Relaxed point defects in AgInSe2 (P-4m2)

Each is one defect in a periodic cell, named by the atoms that it adds and removes. Nearby atoms may have rearranged, and its site needn't be the most stable one. Unless it was free, the lattice is the bulk crystal's, which may come from another functional.

One In vacancy (Ag16In15Se32, net moment 1.7 μB), relaxed in r2SCAN+rVV10:
63
Lattice="0 0 12.5585 -8.3769 -8.3769 -6.2792 8.3769 -8.3769 6.2792" pbc="T T T"
In -6.283 -10.337 -3.142
Se -6.283 -8.107 -1.898
Se -2.204 -8.388 -1.518
Se -2.204 -4.177 -1.518
Ag -8.037 -8.474 -0.087
Ag -4.528 -8.474 -0.087
Ag -0.059 -8.439 0.004
Ag -0.059 -4.127 0.004
Ag -0.1 -16.41 0.088
Ag -0.1 -12.91 0.088
Se -0.012 -10.585 1.523
Se -4.225 -6.283 1.521
Se -0.007 -6.283 1.543
Se -0.012 -1.98 1.523
Se -4.202 -10.477 1.61
Se 0.268 -14.66 1.903
In -1.962 -14.66 3.147
In 2.094 -10.605 3.137
In -2.07 -10.496 3.142
In -6.283 -6.283 3.143
In -2.133 -6.283 3.081
In 2.094 -6.283 3.114
In -2.07 -2.069 3.142
In -6.283 -10.431 3.204
Se 2.094 -12.835 4.382
Se 2.094 -8.416 4.629
Se 2.094 -4.149 4.629
Se -2.085 -8.364 4.675
Se -2.085 -4.202 4.675
Se -1.984 -12.554 4.761
Se -6.283 -8.34 4.765
Ag 0.34 -12.469 6.193
Ag 3.849 -12.469 6.193
Ag -4.129 -12.504 6.284
Ag 0.033 -8.347 6.283
Ag 4.155 -8.347 6.283
Ag 0.033 -4.218 6.283
Ag 4.155 -4.218 6.283
Ag -4.089 -8.033 6.367
Ag -4.089 -4.533 6.367
Se 0.037 -14.66 7.8
Se -4.176 -10.357 7.802
Se 0.014 -10.466 7.889
Se 4.175 -10.466 7.889
Se -0.038 -6.283 7.933
Se 4.226 -6.283 7.933
Se 0.014 -2.1 7.889
Se -4.457 -6.283 8.182
In -2.055 -14.66 9.36
In -2.119 -10.446 9.421
In -2.226 -6.283 9.426
In -2.119 -2.119 9.421
In 2.094 -10.511 9.483
In 2.094 -6.283 9.45
Se -2.103 -12.579 10.954
Se 2.094 -12.603 11.044
Se 2.094 -8.385 11.021
Se 6.393 -8.388 11.041
Se 2.094 -4.181 11.021
Ag 4.248 -8.439 12.563
Se 4.2 -10.585 14.081
Se 4.196 -6.283 14.101
Se 6.274 -8.364 17.233
